Relaxed structures from a DFT study of O on Te's site at the coherent twin boundary on (111) in CdTe (F-43m)

They can include metastable forms and reference structures, such as a clean host or a free molecule. Learned potentials proposed many of the starting structures, and made any amorphous part.

A guest at one site (Cd120OTe119), relaxed in r2SCAN:
240
Lattice="13.9106 -8.0313 0 0 16.0625 0 0 0 37.8799" pbc="T T T"
Cd 6.962 -4.016 0.005
Cd 0.004 0.003 0.036
Cd 4.632 0.003 0.037
Cd 9.278 -0.006 0.006
Cd 2.318 4.011 0.037
Cd 11.585 4.015 0.006
Cd 0.003 8.038 0.006
Cd 4.633 8.038 0.006
Cd 9.269 8.026 0.006
Cd 11.612 -4.027 0.057
Cd 6.935 4.004 0.058
Cd 2.318 12.071 0.057
Te 6.969 -4.021 2.847
Te 9.286 -0.008 2.847
Te 11.579 4.01 2.847
Te 0.001 8.047 2.847
Te 4.635 8.047 2.847
Te 9.261 8.023 2.847
Te 11.639 -4.042 2.907
Te 0.002 0.002 2.885
Te 4.635 0.002 2.885
Te 2.318 4.014 2.885
Te 6.908 3.989 2.908
Te 2.318 12.102 2.907
Cd 9.286 -5.362 3.8
Cd 6.967 -1.344 3.793
Cd 11.606 -1.344 3.8
Cd 9.261 2.669 3.801
Cd 2.318 6.707 3.793
Cd 6.941 6.687 3.801
Cd 11.58 6.687 3.793
Cd -0.001 10.724 3.8
Cd 4.638 10.724 3.8
Cd 2.318 -1.281 3.912
Cd 0.05 2.649 3.912
Cd 4.587 2.649 3.913
Te 6.968 -1.344 6.628
Te 11.613 -1.341 6.642
Te 9.261 2.662 6.642
Te 13.904 2.698 6.642
Te 2.319 6.708 6.628
Te 6.935 6.691 6.642
Te 11.58 6.687 6.628
Te 4.645 10.729 6.642
Te 9.287 10.693 6.642
Te 2.319 -1.232 6.777
Te 0.092 2.625 6.777
Te 4.545 2.625 6.778
Cd 4.64 -2.659 7.595
Cd 9.287 -2.683 7.569
Cd 6.942 1.329 7.595
Cd 11.593 1.34 7.596
Cd 0.017 5.349 7.595
Cd 4.621 5.349 7.595
Cd 9.261 5.348 7.57
Cd 13.908 5.372 7.595
Cd 2.319 9.386 7.57
Cd 6.956 9.371 7.596
Cd 11.606 9.36 7.595
Cd 2.319 1.34 8.123
Te 11.754 -6.693 10.429
Te 9.3 -2.691 10.414
Te 4.558 -2.536 10.43
O 2.319 1.339 10.404
Te 6.794 1.339 10.429
Te 11.593 1.339 10.438
Te 0.082 5.216 10.429
Te 4.556 5.216 10.429
Te 9.249 5.34 10.414
Te 2.319 9.4 10.414
Te 6.956 9.37 10.438
Te 0.081 13.526 10.429
Cd 2.319 -0.818 11.152
Cd 0.451 2.418 11.152
Cd 4.187 2.418 11.152
Cd 9.357 -5.39 11.333
Cd 11.666 -1.391 11.333
Cd 6.971 -1.347 11.337
Cd 9.191 2.641 11.333
Cd 6.883 6.639 11.333
Cd 2.319 6.711 11.337
Cd 11.577 6.684 11.337
Cd 0.011 10.799 11.333
Cd 4.627 10.799 11.333
Te 2.319 -1.248 14.023
Te 0.079 2.632 14.023
Te 4.56 2.632 14.023
Te 6.955 -1.338 14.182
Te 11.62 -1.347 14.171
Te 9.254 2.658 14.171
Te 13.905 2.704 14.171
Te 2.319 6.692 14.182
Te 6.929 6.684 14.171
Te 11.594 6.693 14.182
Te 4.644 10.735 14.172
Te 9.295 10.689 14.171
Cd 11.665 -4.057 15.024
Cd 6.884 3.974 15.024
Cd 2.319 12.13 15.024
Cd 6.981 -4.013 15.119
Cd 0.019 0.01 15.109
Cd 4.619 0.01 15.109
Cd 9.284 -0.023 15.119
Cd 2.319 3.994 15.109
Cd 11.568 4.018 15.119
Cd 9.265 8.008 15.119
Cd 0.016 8.051 15.119
Cd 4.623 8.051 15.119
Te 11.623 -4.034 17.889
Te 0.003 0 17.945
Te 4.635 0 17.945
Te 2.319 4.012 17.945
Te 6.926 3.997 17.889
Te 2.319 12.08 17.889
Te 6.967 -4.019 17.96
Te 9.282 -0.009 17.96
Te 11.582 4.012 17.96
Te 0.004 8.041 17.96
Te 4.634 8.041 17.96
Te 9.267 8.022 17.96
Cd 11.592 -6.693 18.892
Cd 9.309 -2.698 18.879
Cd 2.319 1.337 18.904
Cd 6.957 1.338 18.892
Cd 11.593 1.337 18.914
Cd 9.24 5.333 18.879
Cd -0.001 5.354 18.892
Cd 4.639 5.354 18.892
Cd 2.319 9.409 18.879
Cd 6.956 9.369 18.915
Cd 0.001 13.383 18.892
Cd 4.637 13.383 18.892
Te 11.593 -6.694 21.737
Te 4.637 -2.678 21.737
Te 9.286 -2.685 21.729
Te 2.319 1.337 21.746
Te 6.955 1.337 21.737
Te 9.262 5.346 21.729
Te 0 5.352 21.737
Te 4.637 5.352 21.737
Te 2.319 9.382 21.729
Te 0.001 13.384 21.737
Te 11.592 1.337 21.756
Te 6.956 9.368 21.756
Cd 9.278 -5.356 22.7
Cd 6.964 -1.345 22.68
Cd 11.594 -1.343 22.7
Cd -0.001 2.676 22.697
Cd 4.638 2.676 22.697
Cd 9.27 2.675 22.7
Cd 2.319 6.701 22.68
Cd 6.953 6.688 22.7
Cd 11.584 6.687 22.68
Cd 0.002 10.71 22.7
Cd 4.636 10.71 22.7
Cd 2.318 14.722 22.697
Te 9.275 -5.356 25.544
Te 2.318 -1.339 25.541
Te 6.957 -1.341 25.529
Te 11.593 -1.341 25.544
Te 0.001 2.676 25.541
Te 4.636 2.675 25.541
Te 9.272 2.675 25.544
Te 2.318 6.694 25.529
Te 6.954 6.691 25.544
Te 11.59 6.691 25.529
Te 0 10.709 25.544
Te 4.636 10.709 25.544
Cd 6.956 -4.014 26.499
Cd 11.594 -4.018 26.501
Cd 4.641 -0.003 26.497
Cd 9.272 -0.004 26.499
Cd 2.318 4.019 26.497
Cd 6.954 4.014 26.501
Cd 11.591 4.017 26.499
Cd 0.003 8.03 26.499
Cd 4.634 8.03 26.499
Cd 9.275 8.028 26.499
Cd 13.906 8.028 26.497
Cd 2.318 12.048 26.501
Te 6.956 -4.015 29.349
Te 11.594 -4.017 29.35
Te 4.639 -0.002 29.349
Te 9.273 -0.003 29.349
Te 2.318 4.018 29.349
Te 6.953 4.014 29.349
Te 11.59 4.017 29.349
Te 0.002 8.031 29.349
Te 4.634 8.031 29.349
Te 9.274 8.029 29.349
Te 13.907 8.029 29.349
Te 2.318 12.049 29.349
Cd 9.275 -5.356 30.302
Cd 2.318 -1.337 30.304
Cd 6.956 -1.34 30.313
Cd 11.593 -1.34 30.302
Cd 0.002 2.675 30.304
Cd 4.634 2.675 30.304
Cd 9.272 2.676 30.302
Cd 2.318 6.694 30.313
Cd 6.953 6.691 30.302
Cd 11.59 6.691 30.313
Cd -0.001 10.71 30.302
Cd 4.637 10.71 30.302
Te 9.278 -5.356 33.146
Te 2.318 -1.337 33.149
Te 11.596 -1.341 33.146
Te 0.001 2.676 33.149
Te 4.635 2.676 33.149
Te 9.269 2.675 33.146
Te 6.951 6.69 33.146
Te 0 10.713 33.146
Te 4.636 10.713 33.146
Te 6.96 -1.342 33.158
Te 2.318 6.698 33.158
Te 11.586 6.69 33.158
Cd 11.594 -6.693 34.108
Cd 4.635 -2.675 34.108
Cd 9.282 -2.682 34.109
Cd 2.318 1.339 34.106
Cd 6.952 1.338 34.109
Cd 11.592 1.338 34.09
Cd 9.264 5.349 34.109
Cd 0.001 5.352 34.108
Cd 4.635 5.352 34.109
Cd 2.318 9.38 34.109
Cd 6.955 9.37 34.09
Cd 0 13.388 34.108
Te 11.592 1.339 36.932
Te 6.955 9.37 36.932
Te 11.595 -6.696 36.955
Te 4.637 -2.672 36.954
Te 9.296 -2.69 36.954
Te 2.318 1.339 36.952
Te 6.951 1.336 36.955
Te 9.251 5.341 36.955
Te 0.004 5.353 36.955
Te 4.632 5.353 36.955
Te 2.318 9.396 36.954
Te -0.001 13.391 36.954

A guest at one site (Cd120OTe119), relaxed in r2SCAN:
240
Lattice="13.9106 -8.0313 0 0 16.0625 0 0 0 37.8799" pbc="T T T"
Cd 6.958 -4.002 0.014
Cd 11.603 -4.024 0.014
Cd 9.281 -0.004 0.013
Cd 11.582 4.007 0.014
Cd 0.013 8.027 0.014
Cd 4.637 8.04 0.013
Cd 9.261 8.027 0.014
Cd 13.903 8.027 0.013
Cd 2.316 12.061 0.014
Cd 4.637 0.06 0.119
Cd 2.37 3.987 0.119
Cd 6.904 3.987 0.119
Te 0.009 0.006 2.847
Te 9.264 0.006 2.847
Te 4.637 8.021 2.847
Te 6.96 -4.004 2.856
Te 11.6 -4.025 2.856
Te 11.585 4.006 2.856
Te 0.012 8.03 2.856
Te 9.262 8.03 2.856
Te 2.314 12.059 2.856
Te 4.637 0.118 2.984
Te 2.42 3.957 2.984
Te 6.854 3.957 2.984
Cd 9.274 -5.354 3.813
Cd 2.338 -1.331 3.8
Cd 6.936 -1.331 3.8
Cd 11.586 -1.335 3.767
Cd 0.016 2.69 3.8
Cd 9.258 2.69 3.8
Cd 2.316 6.673 3.8
Cd 6.958 6.673 3.8
Cd 11.598 6.697 3.767
Cd 0 10.709 3.813
Cd 4.637 10.702 3.767
Cd 4.637 2.678 4.353
Te 11.574 -1.327 6.606
Te 2.386 -1.189 6.632
Te 6.888 -1.189 6.632
Te 0.163 2.661 6.632
O 4.637 2.678 6.632
Te 9.111 2.661 6.632
Te 2.414 6.56 6.632
Te 6.86 6.56 6.632
Te 11.611 6.704 6.606
Te 4.637 10.688 6.606
Te 9.274 -5.354 6.651
Te 0 10.709 6.651
Cd 2.77 1.6 7.388
Cd 6.504 1.599 7.389
Cd 4.637 4.834 7.388
Cd 11.674 -6.667 7.545
Cd 13.908 -2.675 7.514
Cd 9.212 -2.618 7.545
Cd 11.511 1.364 7.545
Cd 9.277 5.356 7.515
Cd 2.338 9.287 7.545
Cd 6.936 9.287 7.545
Cd 0.062 13.445 7.545
Cd 4.637 13.382 7.515
Te 2.401 1.387 10.263
Te 6.872 1.387 10.263
Te 4.637 5.259 10.263
Te 11.615 -6.68 10.388
Te 9.251 -2.663 10.388
Te 13.893 -2.667 10.367
Te 11.569 1.351 10.388
Te 9.291 5.364 10.367
Te 2.319 9.344 10.388
Te 6.955 9.344 10.388
Te 0.023 13.399 10.388
Te 4.637 13.366 10.367
Cd 9.274 -5.354 11.317
Cd 2.349 -1.285 11.27
Cd 6.925 -1.285 11.271
Cd 11.578 -1.331 11.33
Cd 0.061 2.677 11.27
Cd 9.212 2.677 11.27
Cd 2.349 6.64 11.27
Cd 6.924 6.64 11.27
Cd 11.606 6.701 11.33
Cd 0 10.709 11.317
Cd 4.637 10.693 11.33
Cd 4.637 2.677 11.441
Te 2.321 -1.319 14.127
Te 6.952 -1.319 14.127
Te 0.018 2.67 14.127
Te 9.256 2.67 14.126
Te 2.334 6.681 14.127
Te 6.94 6.681 14.127
Te 9.274 -5.354 14.16
Te 11.594 -1.339 14.17
Te 4.637 2.677 14.243
Te 11.591 6.692 14.17
Te 0 10.708 14.16
Te 4.637 10.71 14.17
Cd 6.957 -3.995 15.094
Cd 11.608 -4.027 15.094
Cd 0.005 0.003 15.109
Cd 4.637 -0.022 15.133
Cd 9.269 0.003 15.109
Cd 2.299 4.027 15.133
Cd 6.974 4.027 15.133
Cd 11.576 4.004 15.094
Cd 0.019 8.023 15.094
Cd 4.637 8.026 15.109
Cd 9.255 8.023 15.094
Cd 2.316 12.067 15.094
Te 6.955 -4.01 17.943
Te 11.597 -4.018 17.943
Te 11.588 4.013 17.943
Te 0.005 8.029 17.943
Te 9.269 8.029 17.943
Te 2.318 12.052 17.943
Te 0 0 17.953
Te 4.637 -0.007 17.973
Te 9.273 0 17.953
Te 2.313 4.019 17.972
Te 6.961 4.019 17.972
Te 4.637 8.031 17.952
Cd 9.277 -2.681 18.901
Cd 13.903 -2.673 18.918
Cd 2.316 1.337 18.914
Cd 6.958 1.337 18.914
Cd 11.597 1.337 18.9
Cd 4.637 5.357 18.914
Cd 9.281 5.358 18.918
Cd 13.907 5.351 18.9
Cd 2.317 9.374 18.9
Cd 6.956 9.374 18.9
Cd 11.587 9.368 18.901
Cd 4.637 13.377 18.918
Te 11.591 -6.693 21.747
Te 9.274 -2.678 21.748
Te 11.593 1.338 21.747
Te 2.318 9.371 21.747
Te 6.956 9.371 21.747
Te -0.001 13.384 21.747
Te 13.908 -2.676 21.761
Te 2.318 1.338 21.759
Te 6.956 1.338 21.759
Te 4.637 5.355 21.759
Te 9.277 5.356 21.761
Te 4.637 13.382 21.761
Cd 9.274 -5.354 22.707
Cd 13.908 -5.356 22.709
Cd 6.958 -1.341 22.709
Cd 11.588 -1.336 22.71
Cd 4.637 2.677 22.712
Cd 9.277 2.675 22.709
Cd 2.318 6.696 22.709
Cd 6.956 6.696 22.709
Cd 11.597 6.695 22.71
Cd 0 10.708 22.707
Cd 4.637 10.703 22.71
Cd 2.316 14.722 22.709
Te 9.274 -5.355 25.552
Te 2.316 -1.338 25.554
Te 6.957 -1.338 25.554
Te 11.59 -1.338 25.554
Te 0 2.674 25.554
Te 4.637 2.677 25.556
Te 9.274 2.674 25.554
Te 2.32 6.694 25.554
Te 6.953 6.694 25.554
Te 11.594 6.694 25.554
Te 0 10.708 25.551
Te 4.637 10.705 25.554
Cd 6.955 -4.015 26.51
Cd 11.593 -4.016 26.51
Cd 0 -0.001 26.522
Cd 4.637 -0.002 26.511
Cd 9.274 -0.001 26.522
Cd 2.317 4.016 26.511
Cd 6.957 4.016 26.511
Cd 11.591 4.016 26.51
Cd 0 8.03 26.51
Cd 4.637 8.031 26.522
Cd 9.273 8.03 26.51
Cd 2.319 12.047 26.51
Te 6.955 -4.012 29.36
Te 11.596 -4.017 29.36
Te 4.637 0 29.362
Te 9.278 -0.003 29.373
Te 2.318 4.016 29.362
Te 6.956 4.016 29.362
Te 11.589 4.014 29.36
Te 0.003 8.029 29.36
Te 4.637 8.037 29.373
Te 9.271 8.029 29.36
Te 13.906 8.029 29.373
Te 2.319 12.051 29.36
Cd 9.274 -5.354 30.307
Cd 2.32 -1.337 30.322
Cd 6.954 -1.337 30.322
Cd 11.601 -1.343 30.324
Cd 0.002 2.677 30.322
Cd 4.637 2.677 30.315
Cd 9.272 2.677 30.322
Cd 2.319 6.691 30.322
Cd 6.955 6.691 30.322
Cd 11.584 6.688 30.324
Cd 0 10.708 30.307
Cd 4.637 10.718 30.324
Te 9.274 -5.354 33.148
Te 0 10.709 33.148
Te 11.614 -1.351 33.169
Te 2.318 -1.335 33.167
Te 6.956 -1.335 33.167
Te 0.003 2.675 33.167
Te 4.637 2.677 33.16
Te 9.271 2.675 33.167
Te 2.322 6.692 33.167
Te 6.952 6.692 33.167
Te 11.571 6.68 33.169
Te 4.637 10.734 33.169
Cd 9.281 -2.677 34.101
Cd 2.323 1.341 34.124
Cd 6.951 1.341 34.124
Cd 11.596 1.333 34.101
Cd 4.637 5.349 34.124
Cd 13.904 5.354 34.101
Cd 2.322 9.376 34.101
Cd 6.952 9.376 34.101
Cd 11.589 9.364 34.101
Cd 4.637 -2.654 34.152
Cd 0.02 5.343 34.152
Cd 9.254 5.343 34.152
Te 9.286 -2.68 36.943
Te 11.601 1.33 36.943
Te 13.898 5.351 36.943
Te 2.322 9.383 36.943
Te 6.952 9.383 36.943
Te 11.583 9.361 36.943
Te 4.637 -2.623 37.002
Te 2.321 1.34 36.971
Te 6.953 1.34 36.971
Te 0.046 5.328 37.002
Te 9.227 5.328 37.002
Te 4.637 5.352 36.971

A guest at one site (Cd120OTe119), relaxed in r2SCAN:
240
Lattice="13.9106 -8.0313 0 0 16.0625 0 0 0 37.8799" pbc="T T T"
Cd 6.956 -4.008 0.015
Cd 11.598 -4.018 0.015
Cd 0.001 0.001 0.008
Cd 4.637 -0.001 0.009
Cd 9.274 0.001 0.008
Cd 2.317 4.018 0.009
Cd 6.957 4.018 0.009
Cd 11.587 4.014 0.015
Cd 0.006 8.03 0.015
Cd 4.637 8.033 0.008
Cd 9.269 8.03 0.015
Cd 2.319 12.054 0.015
Te 6.957 -4 2.86
Te 11.604 -4.023 2.86
Te 4.637 -0.002 2.855
Te 9.276 -0.001 2.853
Te 2.316 4.018 2.855
Te 6.958 4.018 2.855
Te 11.58 4.008 2.86
Te 0.013 8.026 2.86
Te 4.637 8.035 2.853
Te 9.261 8.026 2.86
Te 13.908 8.03 2.853
Te 2.317 12.062 2.86
Cd 9.274 -5.354 3.796
Cd 2.316 -1.323 3.829
Cd 6.958 -1.323 3.828
Cd 11.597 -1.341 3.799
Cd 0.011 2.668 3.829
Cd 4.637 2.678 3.789
Cd 9.263 2.668 3.828
Cd 2.333 6.689 3.828
Cd 6.941 6.689 3.829
Cd 11.587 6.691 3.799
Cd 0 10.709 3.796
Cd 4.637 10.715 3.799
Te 9.274 -5.354 6.639
Te 11.595 -1.34 6.64
Te 4.637 2.677 6.638
Te 11.589 6.691 6.64
Te 0 10.708 6.639
Te 4.637 10.711 6.64
Te 2.32 -1.306 6.675
Te 6.954 -1.306 6.675
Te 0.029 2.662 6.675
Te 9.244 2.662 6.675
Te 2.346 6.675 6.675
Te 6.927 6.675 6.675
Cd 11.596 -6.691 7.59
Cd 4.637 -2.675 7.594
Cd 9.27 -2.675 7.59
Cd 11.588 1.341 7.59
Cd 0.002 5.353 7.594
Cd 9.271 5.353 7.594
Cd 2.318 9.365 7.59
Cd 6.955 9.365 7.59
Cd 0.004 13.388 7.59
Cd 2.362 1.364 7.692
Cd 6.913 1.363 7.693
Cd 4.637 5.304 7.693
Te 11.598 -6.69 10.437
Te 4.637 -2.667 10.436
Te 9.267 -2.675 10.437
Te 11.585 1.341 10.437
Te 0.01 5.347 10.436
Te 9.263 5.347 10.436
Te 2.318 9.361 10.437
Te 6.955 9.36 10.437
Te 0.006 13.388 10.437
Te 2.416 1.393 10.56
Te 6.857 1.394 10.56
Te 4.637 5.24 10.56
Cd 2.311 -1.322 11.383
Cd 6.962 -1.322 11.382
Cd 11.601 -1.345 11.363
Cd 0.012 2.66 11.382
Cd 9.26 2.66 11.382
Cd 2.338 6.688 11.383
Cd 6.936 6.688 11.383
Cd 11.583 6.686 11.363
Cd 0 10.707 11.387
Cd 4.636 10.717 11.363
Cd 9.273 10.707 11.387
Cd 4.636 2.675 11.915
Te 11.609 -1.35 14.201
Te 2.408 -1.207 14.213
Te 6.865 -1.207 14.213
Te 0.16 2.686 14.213
O 4.637 2.675 14.195
Te 9.112 2.686 14.213
Te 2.389 6.546 14.213
Te 6.884 6.545 14.213
Te 11.574 6.681 14.202
Te -0.001 10.707 14.224
Te 4.637 10.726 14.202
Te 9.274 10.706 14.224
Cd 4.637 0.519 14.949
Cd 2.769 3.752 14.948
Cd 6.504 3.752 14.949
Cd 11.672 -4.048 15.119
Cd 6.942 -3.933 15.12
Cd 9.275 -0.003 15.111
Cd 11.511 3.982 15.12
Cd 0.067 7.976 15.119
Cd 4.636 8.032 15.111
Cd 9.206 7.975 15.119
Cd 13.908 8.027 15.111
Cd 2.331 12.13 15.119
Te 4.637 0.088 17.815
Te 2.397 3.969 17.815
Te 6.877 3.969 17.815
Te 6.962 -3.992 17.959
Te 11.612 -4.036 17.958
Te 0.003 0 17.96
Te 9.271 0 17.96
Te 11.573 3.995 17.958
Te 0.026 8.022 17.958
Te 4.637 8.027 17.96
Te 9.248 8.022 17.958
Te 2.312 12.071 17.958
Cd 4.637 -2.598 18.811
Cd 0.07 5.312 18.811
Cd 9.204 5.312 18.811
Cd 9.297 -2.674 18.903
Cd 2.334 1.346 18.899
Cd 6.94 1.346 18.898
Cd 11.599 1.314 18.903
Cd 4.636 5.334 18.899
Cd 13.888 5.358 18.903
Cd 11.585 9.345 18.903
Cd 2.335 9.385 18.903
Cd 6.939 9.385 18.903
Te 9.285 -2.68 21.745
Te 4.637 -2.644 21.676
Te 2.321 1.338 21.734
Te 6.954 1.339 21.733
Te 11.599 1.329 21.745
Te 0.03 5.336 21.676
Te 9.245 5.336 21.676
Te 4.637 5.35 21.733
Te 13.9 5.351 21.745
Te 2.323 9.379 21.745
Te 6.952 9.379 21.745
Te 11.586 9.36 21.744
Cd 9.274 -5.355 22.697
Cd 13.909 -5.354 22.679
Cd 11.627 -1.36 22.665
Cd 6.956 -1.342 22.679
Cd 4.637 2.676 22.691
Cd 9.276 2.677 22.679
Cd 2.317 6.693 22.679
Cd 6.958 6.693 22.679
Cd 11.558 6.672 22.665
Cd 0 10.707 22.697
Cd 4.637 10.747 22.665
Cd 2.319 14.72 22.679
Te 9.274 -5.354 25.539
Te 2.32 -1.339 25.524
Te 6.955 -1.339 25.523
Te 11.604 -1.346 25.514
Te 0.001 2.677 25.523
Te 4.638 2.677 25.533
Te 9.274 2.677 25.523
Te 2.319 6.692 25.523
Te 6.956 6.692 25.524
Te 11.581 6.686 25.514
Te 0.001 10.708 25.539
Te 4.638 10.721 25.514
Cd 6.955 -4.014 26.49
Cd 11.595 -4.016 26.49
Cd 4.638 -0.001 26.488
Cd 9.282 -0.005 26.47
Cd 2.318 4.016 26.488
Cd 6.957 4.016 26.488
Cd 11.59 4.015 26.49
Cd 0.002 8.029 26.49
Cd 4.637 8.041 26.471
Cd 9.273 8.029 26.49
Cd 13.903 8.026 26.471
Cd 2.32 12.049 26.49
Te 6.955 -4.014 29.338
Te 11.594 -4.014 29.339
Te -0.001 0 29.324
Te 4.638 0 29.337
Te 9.277 0 29.324
Te 2.318 4.017 29.337
Te 6.957 4.017 29.337
Te 11.592 4.017 29.338
Te 0.001 8.031 29.338
Te 4.638 8.035 29.324
Te 9.274 8.031 29.338
Te 2.32 12.049 29.338
Cd 9.275 -5.353 30.291
Cd 2.316 -1.336 30.29
Cd 6.96 -1.335 30.29
Cd 11.591 -1.336 30.292
Cd 0.001 2.674 30.29
Cd 4.638 2.678 30.29
Cd 9.275 2.674 30.29
Cd 2.323 6.696 30.29
Cd 6.953 6.696 30.29
Cd 11.595 6.695 30.292
Cd 0.001 10.709 30.291
Cd 4.638 10.708 30.292
Te 9.274 -5.353 33.136
Te 2.317 -1.337 33.135
Te 6.958 -1.337 33.135
Te 11.592 -1.337 33.136
Te 0 2.676 33.135
Te 4.638 2.679 33.134
Te 9.275 2.676 33.135
Te 2.321 6.696 33.135
Te 6.955 6.696 33.135
Te 11.594 6.695 33.136
Te 0.001 10.71 33.136
Te 4.638 10.709 33.136
Cd 11.592 -6.691 34.093
Cd 4.638 -2.675 34.086
Cd 9.275 -2.676 34.093
Cd 2.32 1.34 34.09
Cd 6.956 1.34 34.091
Cd 11.594 1.34 34.093
Cd 0.002 5.355 34.086
Cd 4.638 5.355 34.091
Cd 9.274 5.355 34.086
Cd 2.319 9.372 34.093
Cd 6.957 9.372 34.094
Cd 0 13.386 34.093
Te 4.637 -2.675 36.931
Te 9.278 -2.678 36.938
Te 2.319 1.34 36.935
Te 6.955 1.34 36.935
Te 11.596 1.337 36.938
Te 0.001 5.355 36.931
Te 4.637 5.355 36.935
Te 9.274 5.355 36.931
Te 13.907 5.354 36.938
Te 2.32 9.376 36.938
Te 6.955 9.376 36.938
Te 11.589 9.368 36.938
